Relaxed structures: C2/c Pd5B2(100) on F-43m SiC(110)

3 cells of Pd5B2(100) on 6 of SiC(110), with [001] along [1-1-2]; the film is strained by +1.2% and −2.7% in the plane and +0.8% along its normal. The learned potential PET-MAD placed the film on the substrate, for up to three pairs of terminations. DFT then relaxed up to 6 Å on each side of the interface, with the rest of the substrate held and the rest of the film rigid, and the same atoms of each slab alone.

The interface (24 B, 72 C, 60 Pd and 72 Si atoms), relaxed in r2SCAN+rVV10:
228
Lattice="3.0762 4.3503 0 -12.3046 8.7007 0 0 0 43.2" pbc="T T F"
C -0.002 1.129 6.647
C -6.155 5.48 6.647
C -3.079 5.479 6.647
C -0.002 5.479 6.647
C -9.231 9.83 6.647
C -6.155 9.83 6.647
Si -1.542 1.952 6.884
Si -7.694 6.303 6.884
Si -4.618 6.303 6.884
Si -1.542 6.303 6.884
Si -10.77 10.653 6.884
Si -7.694 10.653 6.884
Si -0.001 0.003 8.116
Si -6.154 4.353 8.116
Si -3.077 4.353 8.116
Si -0.001 4.353 8.116
Si -9.23 8.703 8.116
Si -6.154 8.703 8.116
C -4.616 3.291 8.153
C -1.54 3.291 8.153
C 1.536 3.291 8.153
C -10.768 7.641 8.153
C -7.692 7.641 8.153
C -4.616 7.641 8.153
C -0.002 1.085 9.698
Si -1.539 2.173 9.724
Si 1.537 2.173 9.724
C -6.154 5.435 9.698
C -3.078 5.435 9.698
C -0.002 5.435 9.698
Si -7.692 6.523 9.724
Si -4.616 6.523 9.724
Si -1.539 6.523 9.724
C -9.23 9.785 9.698
C -6.154 9.785 9.698
Si -7.692 10.873 9.724
Si -0.001 0.003 11.239
C -4.616 3.267 11.242
C -1.54 3.267 11.242
C 1.536 3.267 11.242
Si -6.153 4.353 11.239
Si -3.077 4.353 11.239
Si -0.001 4.353 11.239
C -10.768 7.617 11.242
C -7.692 7.617 11.242
C -4.616 7.617 11.242
Si -9.229 8.703 11.239
Si -6.153 8.703 11.239
C 0 1.088 12.777
Si -1.538 2.175 12.777
Si 1.538 2.175 12.777
C -6.152 5.438 12.777
C -3.076 5.438 12.777
C 0 5.438 12.777
Si -7.69 6.526 12.777
Si -4.614 6.526 12.777
Si -1.538 6.526 12.777
C -9.229 9.788 12.777
C -6.152 9.788 12.777
Si -7.69 10.876 12.777
Si 0 0 14.315
C -4.614 3.263 14.315
C -1.538 3.263 14.315
C 1.538 3.263 14.315
Si -6.152 4.35 14.315
Si -3.076 4.35 14.315
Si 0 4.35 14.315
C -10.767 7.613 14.315
C -7.69 7.613 14.315
C -4.614 7.613 14.315
Si -9.229 8.701 14.315
Si -6.152 8.701 14.315
C 0 1.088 15.853
Si -1.538 2.175 15.853
Si 1.538 2.175 15.853
C -6.152 5.438 15.853
C -3.076 5.438 15.853
C 0 5.438 15.853
Si -7.69 6.526 15.853
Si -4.614 6.526 15.853
Si -1.538 6.526 15.853
C -9.229 9.788 15.853
C -6.152 9.788 15.853
Si -7.69 10.876 15.853
Si 0 0 17.391
C -4.614 3.263 17.391
C -1.538 3.263 17.391
C 1.538 3.263 17.391
Si -6.152 4.35 17.391
Si -3.076 4.35 17.391
Si 0 4.35 17.391
C -10.767 7.613 17.391
C -7.69 7.613 17.391
C -4.614 7.613 17.391
Si -9.229 8.701 17.391
Si -6.152 8.701 17.391
C -0.006 1.081 18.931
Si -1.543 2.167 18.927
C -6.144 5.44 18.922
C -3.077 5.436 18.936
C -0.004 5.429 18.933
Si -7.68 6.531 18.936
Si -4.612 6.531 18.928
Si -1.537 6.522 18.943
C -9.225 9.789 18.92
C -6.146 9.797 18.934
Si -10.769 10.865 18.921
Si -7.688 10.877 18.924
C -1.548 3.243 20.468
C 1.53 3.233 20.46
Si -3.078 4.34 20.47
Si -0.008 4.321 20.464
Si -6.146 4.353 20.454
C -10.762 7.621 20.45
C -7.673 7.627 20.474
C -4.606 7.629 20.456
C -1.535 7.601 20.501
Si -9.212 8.695 20.451
Si -6.138 8.721 20.482
Si -9.24 13.026 20.465
C -0.023 1.058 22.012
Si -1.546 2.13 22.002
C -0.005 5.397 22.016
C -6.143 5.49 21.954
C -3.088 5.46 22.009
Si -4.612 6.543 21.998
Si -7.673 6.569 22.046
C -9.193 9.778 21.978
C -6.14 9.856 22.022
Si -10.761 10.81 21.989
Si -7.687 10.892 21.993
Si -1.536 6.5 22.072
Si -3.11 4.271 23.427
Si -6.151 4.372 23.446
C -4.627 7.718 23.397
C 1.564 3.14 23.515
C -1.568 3.232 23.478
Si 0.058 4.209 23.509
C -10.75 7.672 23.474
Si -9.189 8.669 23.515
Si -6.137 8.749 23.541
Si -9.258 12.97 23.544
C -4.645 3.316 23.553
C -7.63 7.667 23.583
Pd -10.623 10.083 24.891
Pd -2.231 1.772 24.999
Pd -6.376 6.154 25.036
Pd -1.607 4.617 25.185
Pd -8.182 11.103 25.29
Pd -4.254 7.888 25.475
Pd -5.839 10.012 25.705
Pd -1.575 7.267 25.802
Pd -8.106 8.358 25.998
Pd 2.672 4.49 26.223
Pd -3.961 5.455 26.234
Pd 0.182 3.01 26.378
B -5.862 4.652 26.635
B -9.855 7.462 26.678
B -6.046 8.24 26.73
B -10.063 11.169 26.665
B -1.459 1.861 26.887
B -1.976 5.548 26.951
Pd -10.302 9.334 27.633
Pd -2.226 3.615 27.827
Pd -0.068 5.387 27.783
Pd -6.249 6.479 27.792
Pd -8.329 11.181 27.934
Pd -4.265 8.347 28.011
Pd -4.734 4.337 28.72
Pd -8.801 7.191 28.673
Pd -6.822 9.041 28.663
Pd -0.558 1.452 28.77
Pd 1.515 3.241 28.76
Pd -2.686 6.178 28.777
B -7.032 7.395 29.939
B -2.952 4.47 29.988
B 1 4.968 29.976
B -11.095 10.298 30.031
B -7.19 10.772 29.993
B -3.119 7.913 30.061
Pd -3.188 2.378 30.298
Pd -0.896 4.033 30.269
Pd -5.011 6.941 30.333
Pd -11.372 8.206 30.306
Pd -9.089 9.818 30.301
Pd -7.291 5.325 30.352
Pd -0.603 1.49 31.46
Pd 1.496 3.271 31.463
Pd -4.704 4.391 31.46
Pd -2.605 6.171 31.463
Pd -8.806 7.291 31.46
Pd -6.707 9.072 31.463
Pd -2.318 3.656 32.732
Pd 0.005 5.275 32.728
Pd -6.419 6.556 32.732
Pd -4.096 8.176 32.728
Pd -10.521 9.457 32.732
Pd -8.198 11.076 32.728
B -0.263 3.165 32.847
B -4.365 6.066 32.847
B -8.466 8.966 32.847
B -1.141 7.049 32.855
B -5.242 9.949 32.855
B -9.344 12.849 32.855
Pd -0.64 1.554 34.145
Pd 1.561 3.262 34.148
Pd -4.741 4.455 34.145
Pd -2.541 6.162 34.148
Pd -8.843 7.355 34.145
Pd -6.642 9.062 34.148
Pd -3.104 2.401 35.276
Pd -0.922 4.119 35.279
Pd -7.206 5.301 35.276
Pd -5.023 7.02 35.279
Pd -11.307 8.201 35.276
Pd -9.125 9.92 35.279
B -1.175 2.291 36.136
B -5.277 5.191 36.136
B -1.666 5.903 36.136
B -9.378 8.091 36.136
B -5.768 8.803 36.136
B -9.869 11.703 36.136
Pd 0.778 1.865 36.61
Pd 1.382 4.704 36.611
Pd -3.323 4.766 36.61
Pd -2.72 7.604 36.611
Pd -7.425 7.666 36.61
Pd -6.822 10.504 36.611

The strained slab of C2/c Pd5B2(100) alone (24 B and 60 Pd atoms), relaxed in r2SCAN+rVV10:
84
Lattice="3.0762 4.3503 0 -12.3046 8.7007 0 0 0 25.6" pbc="T T F"
Pd -2.233 3.579 7.067
Pd -0.094 5.327 7.067
Pd -6.334 6.479 7.067
Pd -4.195 8.228 7.067
Pd -10.436 9.38 7.067
Pd -8.296 11.128 7.067
Pd 0.196 2.807 8.22
Pd 2.474 4.459 8.222
Pd -3.905 5.708 8.221
Pd -1.627 7.359 8.222
Pd -8.007 8.608 8.221
Pd -5.728 10.26 8.222
B -1.763 1.901 8.354
B -5.863 4.802 8.355
B -1.828 5.211 8.36
B -9.965 7.702 8.355
B -5.93 8.111 8.36
B -10.031 11.012 8.36
Pd -2.211 3.595 9.735
Pd -0.074 5.347 9.735
Pd -6.312 6.496 9.735
Pd -4.175 8.248 9.735
Pd -10.414 9.396 9.735
Pd -8.277 11.148 9.735
Pd -0.593 1.543 10.649
Pd 1.554 3.287 10.65
Pd -4.695 4.444 10.649
Pd -2.548 6.187 10.65
Pd -8.796 7.345 10.649
Pd -6.649 9.088 10.65
B -2.928 4.497 11.861
B 1.011 4.974 11.855
B -7.03 7.397 11.861
B -3.09 7.874 11.856
B -11.131 10.297 11.861
B -7.192 10.774 11.856
Pd -3.18 2.397 12.177
Pd -0.883 4.035 12.178
Pd -7.282 5.298 12.177
Pd -4.985 6.936 12.178
Pd -11.383 8.198 12.177
Pd -9.086 9.836 12.178
Pd -0.606 1.476 13.356
Pd 1.493 3.257 13.358
Pd -4.708 4.377 13.356
Pd -2.609 6.157 13.358
Pd -8.809 7.277 13.356
Pd -6.711 9.057 13.358
Pd -2.321 3.642 14.627
Pd 0.002 5.261 14.623
Pd -6.423 6.542 14.627
Pd -4.1 8.161 14.623
Pd -10.525 9.442 14.627
Pd -8.201 11.062 14.623
B -0.267 3.151 14.743
B -4.368 6.051 14.743
B -8.47 8.951 14.743
B -1.144 7.035 14.75
B -5.246 9.935 14.75
B -9.347 12.835 14.75
Pd -0.643 1.54 16.041
Pd 1.557 3.247 16.043
Pd -4.745 4.44 16.041
Pd -2.545 6.147 16.043
Pd -8.846 7.34 16.041
Pd -6.646 9.048 16.043
Pd -3.108 2.386 17.171
Pd -0.925 4.105 17.174
Pd -7.209 5.286 17.171
Pd -5.027 7.005 17.174
Pd -11.311 8.187 17.171
Pd -9.129 9.905 17.174
B -1.179 2.276 18.031
B -5.28 5.176 18.031
B -1.67 5.888 18.032
B -9.382 8.077 18.031
B -5.771 8.788 18.032
B -9.873 11.689 18.032
Pd 0.775 1.851 18.505
Pd 1.378 4.689 18.507
Pd -3.327 4.751 18.505
Pd -2.724 7.59 18.507
Pd -7.428 7.651 18.505
Pd -6.825 10.49 18.507

The interface (24 B, 72 C, 60 Pd and 72 Si atoms), relaxed in r2SCAN+rVV10:
228
Lattice="3.0762 4.3503 0 -12.3046 8.7007 0 0 0 43.2" pbc="T T F"
C -0.002 1.129 6.504
C -6.155 5.48 6.504
C -3.079 5.479 6.504
C -0.002 5.479 6.504
C -9.231 9.83 6.504
C -6.155 9.83 6.504
Si -1.542 1.952 6.741
Si -7.694 6.303 6.741
Si -4.618 6.303 6.741
Si -1.542 6.303 6.741
Si -10.77 10.653 6.741
Si -7.694 10.653 6.741
Si -0.001 0.003 7.973
C -4.616 3.291 8.01
C -1.54 3.291 8.01
C 1.536 3.291 8.01
Si -6.154 4.353 7.973
Si -3.077 4.353 7.973
Si -0.001 4.353 7.973
C -10.768 7.641 8.01
C -7.692 7.641 8.01
C -4.616 7.641 8.01
Si -9.23 8.703 7.973
Si -6.154 8.703 7.973
C -0.002 1.085 9.555
Si -1.539 2.173 9.581
Si 1.537 2.173 9.581
C -6.154 5.435 9.555
C -3.078 5.435 9.555
C -0.002 5.435 9.555
Si -7.692 6.523 9.581
Si -4.616 6.523 9.581
Si -1.539 6.523 9.581
C -9.23 9.785 9.555
C -6.154 9.785 9.555
Si -7.692 10.873 9.581
Si -0.001 0.003 11.095
C -4.616 3.267 11.099
C -1.54 3.267 11.099
C 1.536 3.267 11.099
Si -6.153 4.353 11.095
Si -3.077 4.353 11.095
Si -0.001 4.353 11.095
C -10.768 7.617 11.099
C -7.692 7.617 11.099
C -4.616 7.617 11.099
Si -9.229 8.703 11.095
Si -6.153 8.703 11.095
C 0 1.088 12.634
Si -1.538 2.175 12.634
Si 1.538 2.175 12.634
C -6.152 5.438 12.634
C -3.076 5.438 12.634
C 0 5.438 12.634
Si -7.69 6.526 12.634
Si -4.614 6.526 12.634
Si -1.538 6.526 12.634
C -9.229 9.788 12.634
C -6.152 9.788 12.634
Si -7.69 10.876 12.634
Si 0 0 14.172
C -4.614 3.263 14.172
C -1.538 3.263 14.172
C 1.538 3.263 14.172
Si -6.152 4.35 14.172
Si -3.076 4.35 14.172
Si 0 4.35 14.172
C -10.767 7.613 14.172
C -7.69 7.613 14.172
C -4.614 7.613 14.172
Si -9.229 8.701 14.172
Si -6.152 8.701 14.172
C 0 1.088 15.71
Si -1.538 2.175 15.71
Si 1.538 2.175 15.71
C -6.152 5.438 15.71
C -3.076 5.438 15.71
C 0 5.438 15.71
Si -7.69 6.526 15.71
Si -4.614 6.526 15.71
Si -1.538 6.526 15.71
C -9.229 9.788 15.71
C -6.152 9.788 15.71
Si -7.69 10.876 15.71
Si 0 0 17.248
C -4.614 3.263 17.248
C -1.538 3.263 17.248
C 1.538 3.263 17.248
Si -6.152 4.35 17.248
Si -3.076 4.35 17.248
Si 0 4.35 17.248
C -10.767 7.613 17.248
C -7.69 7.613 17.248
C -4.614 7.613 17.248
Si -9.229 8.701 17.248
Si -6.152 8.701 17.248
C 0 1.085 18.795
Si -1.535 2.176 18.787
Si 1.538 2.175 18.803
C -6.152 5.439 18.776
C -3.069 5.443 18.79
C 0.006 5.437 18.789
Si -7.692 6.522 18.78
Si -4.613 6.522 18.773
Si -1.529 6.529 18.791
C -9.234 9.784 18.791
C -6.157 9.79 18.785
Si -7.698 10.874 18.79
C -4.6 3.276 20.323
C -1.529 3.265 20.32
Si 0.003 4.349 20.331
Si -3.058 4.356 20.332
C -7.697 7.602 20.315
C -4.612 7.614 20.292
Si -9.241 8.685 20.326
Si -6.158 8.686 20.306
Si -3.07 8.691 20.305
C -7.701 11.948 20.335
Si -9.229 13.042 20.333
C 1.539 3.255 20.363
C -6.13 5.44 21.823
Si -4.604 6.502 21.814
C -0.01 1.105 21.882
Si -1.54 2.181 21.869
C -3.053 5.489 21.864
C 0.001 5.484 21.854
Si -7.68 6.493 21.85
Si -1.53 6.57 21.887
C -9.239 9.762 21.877
C -6.169 9.801 21.856
Si -10.769 10.858 21.938
Si -7.712 10.854 21.89
C -4.587 7.672 23.188
Si -6.163 8.559 23.233
C -1.565 3.36 23.253
Si 0.001 4.341 23.339
Si -9.249 12.949 23.288
C 1.512 3.306 23.438
C -4.591 3.364 23.382
Si -3.073 4.399 23.395
C -7.663 7.535 23.377
Si -9.182 8.583 23.377
Si -3.095 8.703 23.375
C -7.702 11.93 23.379
Pd -7.106 6.033 24.946
Pd -0.52 6.496 24.932
Pd -8.505 10.299 24.943
Pd -4.932 7.665 25.224
Pd -10.972 8.722 25.217
Pd -1.257 3.776 25.292
Pd 1.318 2.738 25.712
Pd -3.116 5.653 25.741
Pd -1.195 1.105 26.096
Pd -5.351 4.038 26.089
Pd -9.368 6.89 26.544
B -9.122 9.019 26.517
B -5.185 9.439 26.48
Pd -7.098 8.531 26.649
B -4.957 6.012 26.654
B -9.409 12.46 26.668
B -1.416 6.564 26.776
B -0.462 2.864 26.931
Pd -2.712 3.16 27.625
Pd -0.491 4.878 27.678
Pd -6.785 6.022 27.724
Pd -8.711 10.794 27.71
Pd -4.599 7.773 27.816
Pd -10.927 9.179 27.776
Pd 1.9 3.902 28.758
Pd -4.447 5.105 28.769
Pd -2.164 6.75 28.791
Pd -0.432 2.303 28.928
Pd -8.628 8.142 28.941
Pd -6.215 9.72 28.976
B -2.441 4.663 29.23
B -6.587 7.627 29.247
B 0.809 5.639 29.309
B -7.347 11.443 29.327
B -3.203 8.531 29.378
B -10.699 10.6 29.413
Pd -2.816 2.995 30.445
Pd -0.696 4.764 30.447
Pd -6.917 5.895 30.445
Pd -4.798 7.665 30.447
Pd -11.019 8.796 30.445
Pd -8.899 10.565 30.447
Pd -1.204 0.922 31.401
Pd 0.916 2.689 31.404
Pd -5.306 3.822 31.401
Pd -3.185 5.59 31.404
Pd -9.407 6.722 31.401
Pd -7.287 8.49 31.404
B 0.572 0.994 32.591
B -3.53 3.894 32.591
B 0.394 4.383 32.597
B -7.631 6.795 32.591
B -3.708 7.283 32.597
B -7.809 10.183 32.597
Pd -1.498 3.458 32.954
Pd -0.694 6.153 32.955
Pd -5.6 6.359 32.954
Pd -4.795 9.053 32.955
Pd -9.701 9.259 32.954
Pd -8.897 11.954 32.955
Pd -1.211 0.879 34.082
Pd 0.882 2.659 34.084
Pd -5.312 3.779 34.082
Pd -3.22 5.56 34.084
Pd -9.414 6.679 34.082
Pd -7.321 8.46 34.084
B -0.802 2.557 35.509
Pd -2.886 3.016 35.486
B 2.335 3.6 35.499
Pd -0.637 4.689 35.481
B -4.903 5.457 35.509
Pd -6.988 5.917 35.486
B -1.766 6.5 35.499
Pd -4.739 7.589 35.481
B -9.005 8.357 35.509
Pd -11.089 8.817 35.486
B -5.868 9.4 35.499
Pd -8.84 10.489 35.481
Pd -1.241 0.923 36.742
Pd 0.948 2.64 36.744
Pd -5.343 3.823 36.742
Pd -3.154 5.541 36.744
Pd -9.444 6.723 36.742
Pd -7.255 8.441 36.744

The strained slab of C2/c Pd5B2(100) alone (24 B and 60 Pd atoms), relaxed in r2SCAN+rVV10:
84
Lattice="3.0762 4.3503 0 -12.3046 8.7007 0 0 0 25.6" pbc="T T F"
Pd -2.808 3.064 6.977
Pd -0.625 4.784 6.977
Pd -6.91 5.964 6.977
Pd -4.727 7.684 6.977
Pd -11.011 8.865 6.977
Pd -8.828 10.584 6.977
B -1.05 3.117 8.183
B -5.152 6.017 8.183
B -1.159 6.456 8.188
B -9.254 8.917 8.182
B -5.26 9.356 8.188
B -9.362 12.257 8.188
Pd -1.25 0.997 8.304
Pd 1.01 2.661 8.305
Pd -5.352 3.897 8.303
Pd -3.091 5.561 8.305
Pd -9.453 6.798 8.304
Pd -7.193 8.462 8.305
Pd -2.774 3.002 9.633
Pd -0.69 4.79 9.633
Pd -6.875 5.902 9.633
Pd -4.791 7.69 9.633
Pd -10.977 8.801 9.633
Pd -8.893 10.59 9.633
Pd -0.39 2.236 10.802
Pd 1.896 3.881 10.799
Pd -4.492 5.136 10.802
Pd -2.206 6.781 10.799
Pd -8.593 8.036 10.802
Pd -6.307 9.682 10.799
B -2.457 4.674 11.094
B 0.784 5.645 11.091
B -6.559 7.574 11.093
B -3.318 8.545 11.091
B -10.66 10.474 11.093
B -7.42 11.445 11.091
Pd -2.804 2.992 12.321
Pd -0.685 4.761 12.322
Pd -6.906 5.892 12.321
Pd -4.787 7.661 12.322
Pd -11.008 8.792 12.321
Pd -8.888 10.561 12.322
Pd -1.193 0.918 13.277
Pd 0.928 2.686 13.279
Pd -5.295 3.819 13.277
Pd -3.174 5.586 13.279
Pd -9.396 6.719 13.277
Pd -7.276 8.486 13.279
B 0.583 0.991 14.466
B -3.519 3.891 14.466
B 0.405 4.379 14.472
B -7.62 6.791 14.466
B -3.697 7.279 14.472
B -7.798 10.18 14.472
Pd -1.487 3.455 14.829
Pd -0.683 6.15 14.83
Pd -5.589 6.355 14.829
Pd -4.784 9.05 14.83
Pd -9.69 9.255 14.829
Pd -8.886 11.95 14.83
Pd -1.2 0.876 15.957
Pd 0.893 2.656 15.959
Pd -5.301 3.776 15.957
Pd -3.208 5.556 15.959
Pd -9.403 6.676 15.957
Pd -7.31 8.456 15.959
B -0.79 2.554 17.384
Pd -2.875 3.013 17.361
B 2.346 3.596 17.374
Pd -0.626 4.685 17.357
B -4.892 5.454 17.384
Pd -6.977 5.913 17.361
B -1.755 6.497 17.374
Pd -4.727 7.585 17.357
B -8.994 8.354 17.384
Pd -11.078 8.813 17.361
B -5.857 9.397 17.374
Pd -8.829 10.486 17.357
Pd -1.23 0.919 18.618
Pd 0.959 2.637 18.619
Pd -5.332 3.82 18.618
Pd -3.143 5.537 18.619
Pd -9.433 6.72 18.618
Pd -7.244 8.438 18.619

The interface (24 B, 72 C, 60 Pd and 72 Si atoms), relaxed in r2SCAN+rVV10:
228
Lattice="3.0762 4.3503 0 -12.3046 8.7007 0 0 0 44.8" pbc="T T F"
C -0.002 1.129 7.263
C -6.155 5.48 7.263
C -3.079 5.479 7.263
C -0.002 5.479 7.263
C -9.231 9.83 7.263
C -6.155 9.83 7.263
Si -1.542 1.952 7.5
Si -7.694 6.303 7.5
Si -4.618 6.303 7.5
Si -1.542 6.303 7.5
Si -10.77 10.653 7.5
Si -7.694 10.653 7.5
Si -0.001 0.003 8.732
Si -6.154 4.353 8.732
Si -3.077 4.353 8.732
Si -0.001 4.353 8.732
Si -9.23 8.703 8.732
Si -6.154 8.703 8.732
C -4.616 3.291 8.769
C -1.54 3.291 8.769
C 1.536 3.291 8.769
C -10.768 7.641 8.769
C -7.692 7.641 8.769
C -4.616 7.641 8.769
C -0.002 1.085 10.314
Si -1.539 2.173 10.34
Si 1.537 2.173 10.34
C -6.154 5.435 10.314
C -3.078 5.435 10.314
C -0.002 5.435 10.314
Si -7.692 6.523 10.34
Si -4.616 6.523 10.34
Si -1.539 6.523 10.34
C -9.23 9.785 10.314
C -6.154 9.785 10.314
Si -7.692 10.873 10.34
Si -0.001 0.003 11.854
C -4.616 3.267 11.858
C -1.54 3.267 11.858
C 1.536 3.267 11.858
Si -6.153 4.353 11.854
Si -3.077 4.353 11.854
Si -0.001 4.353 11.854
C -10.768 7.617 11.858
C -7.692 7.617 11.858
C -4.616 7.617 11.858
Si -9.229 8.703 11.854
Si -6.153 8.703 11.854
C 0 1.088 13.393
Si -1.538 2.175 13.393
Si 1.538 2.175 13.393
C -6.152 5.438 13.393
C -3.076 5.438 13.393
C 0 5.438 13.393
Si -7.69 6.526 13.393
Si -4.614 6.526 13.393
Si -1.538 6.526 13.393
C -9.229 9.788 13.393
C -6.152 9.788 13.393
Si -7.69 10.876 13.393
Si 0 0 14.931
C -4.614 3.263 14.931
C -1.538 3.263 14.931
C 1.538 3.263 14.931
Si -6.152 4.35 14.931
Si -3.076 4.35 14.931
Si 0 4.35 14.931
C -10.767 7.613 14.931
C -7.69 7.613 14.931
C -4.614 7.613 14.931
Si -9.229 8.701 14.931
Si -6.152 8.701 14.931
C 0 1.088 16.469
Si -1.538 2.175 16.469
Si 1.538 2.175 16.469
C -6.152 5.438 16.469
C -3.076 5.438 16.469
C 0 5.438 16.469
Si -7.69 6.526 16.469
Si -4.614 6.526 16.469
Si -1.538 6.526 16.469
C -9.229 9.788 16.469
C -6.152 9.788 16.469
Si -7.69 10.876 16.469
Si 0 0 18.007
C -4.614 3.263 18.007
C -1.538 3.263 18.007
C 1.538 3.263 18.007
Si -6.152 4.35 18.007
Si -3.076 4.35 18.007
Si 0 4.35 18.007
C -10.767 7.613 18.007
C -7.69 7.613 18.007
C -4.614 7.613 18.007
Si -9.229 8.701 18.007
Si -6.152 8.701 18.007
C -6.151 5.446 19.531
C -3.067 5.446 19.536
Si -7.692 6.532 19.541
Si -4.61 6.527 19.534
Si -1.525 6.526 19.535
C -6.153 9.797 19.544
C 0.003 1.087 19.558
Si -1.527 2.181 19.558
Si 1.538 2.18 19.56
C 0.011 5.441 19.554
C -9.225 9.794 19.557
Si -7.69 10.887 19.555
Si -6.143 4.346 21.043
Si -0.001 0.006 21.116
C -4.596 3.282 21.057
C -1.521 3.28 21.104
C 1.545 3.26 21.109
Si -3.057 4.366 21.073
Si 0.022 4.358 21.101
C -10.762 7.623 21.097
C -7.684 7.619 21.077
C -4.613 7.627 21.062
Si -9.223 8.705 21.096
Si -6.155 8.71 21.079
C -6.137 5.441 22.571
C -3.059 5.491 22.582
C 0.021 5.486 22.64
Si -7.673 6.508 22.608
Si -4.609 6.538 22.582
Si -1.514 6.546 22.576
C -6.135 9.816 22.611
C 0 1.093 22.666
Si -1.513 2.208 22.665
Si 1.534 2.171 22.675
C -9.216 9.825 22.662
Si -7.677 10.897 22.657
C -7.641 7.665 24.005
Si -9.2 8.577 24.041
Si -3.081 8.656 24.019
C -4.538 3.316 24.088
Si 0.05 4.357 24.139
Si -3.029 4.467 24.148
C -4.624 7.622 24.134
Si -6.163 8.725 24.146
C 1.543 3.278 24.158
C -1.522 3.359 24.184
C -10.739 7.634 24.166
Si -12.273 8.701 24.25
B -4.545 6.75 25.423
B -1.496 6.94 25.428
B -1.453 2.77 25.643
Pd 0.705 2.016 25.868
Pd -6.944 10.691 25.882
Pd -5.4 4.812 26.068
Pd 1.342 5.023 26.053
Pd -2.902 5.705 26.142
Pd -7.644 7.913 26.121
B -5.859 9.038 26.608
B -9.644 8.244 26.657
B -10.062 11.785 26.673
Pd -3.331 2.655 27.028
Pd -0.98 4.152 27.214
Pd -5.054 7.26 27.377
Pd -7.381 5.586 27.548
Pd -11.53 8.44 27.473
Pd -9.224 10.101 27.451
Pd -0.801 1.768 28.526
Pd 1.386 3.455 28.552
Pd -4.805 4.635 28.591
Pd -2.591 6.379 28.616
Pd -9.017 7.582 28.578
Pd -6.779 9.268 28.552
B -0.383 3.393 29.841
B 2.823 4.447 29.776
B -4.405 6.316 29.777
B -8.571 9.236 29.835
B -5.316 10.198 29.808
Pd -2.398 3.895 29.855
Pd -0.106 5.516 29.883
B -1.209 7.318 29.885
Pd -6.478 6.79 29.998
Pd -4.186 8.426 29.977
Pd -10.627 9.704 29.993
Pd -8.336 11.343 30.002
Pd -0.688 1.762 31.245
Pd 1.409 3.54 31.248
Pd -4.79 4.662 31.245
Pd -2.693 6.44 31.248
Pd -8.891 7.562 31.245
Pd -6.794 9.34 31.248
Pd -3.287 2.658 32.477
Pd -0.971 4.288 32.475
Pd -7.388 5.559 32.477
Pd -5.073 7.189 32.475
Pd -11.49 8.459 32.477
Pd -9.174 10.089 32.475
B 1.082 1.871 32.725
B -3.02 4.772 32.725
B 0.933 5.24 32.721
B -7.121 7.672 32.725
B -3.169 8.14 32.721
B -7.271 11.041 32.721
Pd -0.693 1.799 33.957
Pd 1.451 3.545 33.958
Pd -4.795 4.699 33.957
Pd -2.651 6.445 33.958
Pd -8.896 7.599 33.957
Pd -6.753 9.345 33.958
Pd -2.319 3.853 34.882
Pd -0.172 5.596 34.885
Pd -6.421 6.753 34.882
Pd -4.273 8.497 34.885
Pd -10.522 9.653 34.882
Pd -8.375 11.397 34.885
B -1.87 2.166 36.247
B -5.972 5.066 36.247
B -10.073 7.966 36.247
B -1.905 5.452 36.253
B -6.007 8.352 36.253
B -10.108 11.253 36.253
Pd 0.094 3.021 36.405
Pd 2.35 4.69 36.408
Pd -4.007 5.921 36.405
Pd -1.752 7.59 36.408
Pd -8.109 8.822 36.405
Pd -5.853 10.49 36.408
Pd -2.337 3.827 37.546
Pd -0.175 5.563 37.548
Pd -6.439 6.727 37.546
Pd -4.277 8.463 37.548
Pd -10.54 9.627 37.546
Pd -8.378 11.363 37.548

The strained slab of C2/c Pd5B2(100) alone (24 B and 60 Pd atoms), relaxed in r2SCAN+rVV10:
84
Lattice="3.0762 4.3503 0 -12.3046 8.7007 0 0 0 25.6" pbc="T T F"
Pd 0.744 2.308 7.092
Pd 1.355 5.138 7.092
Pd -3.358 5.208 7.091
Pd -2.747 8.039 7.09
Pd -7.461 8.109 7.091
Pd -6.85 10.939 7.091
B -1.207 2.74 7.54
B 2.412 3.442 7.541
B -5.309 5.639 7.539
B -1.69 6.343 7.541
B -9.411 8.54 7.541
B -5.793 9.244 7.541
Pd -3.123 2.847 8.4
Pd -0.949 4.573 8.401
Pd -7.225 5.748 8.4
Pd -5.051 7.473 8.4
Pd -11.327 8.648 8.402
Pd -9.152 10.373 8.403
Pd -0.676 1.998 9.531
Pd 1.535 3.697 9.532
Pd -4.777 4.898 9.53
Pd -2.566 6.597 9.531
Pd -8.879 7.798 9.53
Pd -6.667 9.497 9.532
B -0.141 0.238 10.841
B -4.243 3.138 10.841
B -0.304 3.617 10.84
B -8.344 6.038 10.843
B -4.405 6.516 10.839
B -8.507 9.417 10.838
Pd -2.354 4.108 10.938
Pd -0.019 5.72 10.936
Pd -6.455 7.008 10.938
Pd -4.12 8.62 10.935
Pd -10.556 9.908 10.939
Pd -8.222 11.52 10.937
Pd -0.641 1.93 12.223
Pd 1.456 3.708 12.226
Pd -4.742 4.83 12.223
Pd -2.645 6.608 12.226
Pd -8.844 7.73 12.223
Pd -6.747 9.508 12.226
Pd -3.239 2.826 13.455
Pd -0.924 4.456 13.453
Pd -7.341 5.726 13.455
Pd -5.025 7.356 13.453
Pd -11.442 8.627 13.455
Pd -9.127 10.257 13.453
B 1.129 2.039 13.703
B -2.972 4.94 13.703
B 0.98 5.408 13.699
B -7.074 7.84 13.703
B -3.122 8.308 13.699
B -7.223 11.209 13.699
Pd -0.646 1.966 14.935
Pd 1.498 3.712 14.935
Pd -4.747 4.867 14.935
Pd -2.604 6.613 14.935
Pd -8.849 7.767 14.935
Pd -6.705 9.513 14.935
Pd -2.272 4.021 15.859
Pd -0.124 5.764 15.863
Pd -6.373 6.921 15.859
Pd -4.226 8.664 15.863
Pd -10.475 9.821 15.859
Pd -8.327 11.565 15.863
B -1.823 2.333 17.225
B -5.925 5.234 17.225
B -1.858 5.62 17.231
B -10.026 8.134 17.225
B -5.959 8.52 17.231
B -10.061 11.421 17.231
Pd -0.679 0.507 17.386
Pd 0.142 3.189 17.383
Pd -4.78 3.408 17.386
Pd -3.96 6.089 17.383
Pd -8.882 6.308 17.386
Pd -8.062 8.989 17.383
Pd -2.29 3.995 18.524
Pd -0.128 5.731 18.526
Pd -6.392 6.895 18.524
Pd -4.229 8.631 18.526
Pd -10.493 9.795 18.524
Pd -8.331 11.531 18.526
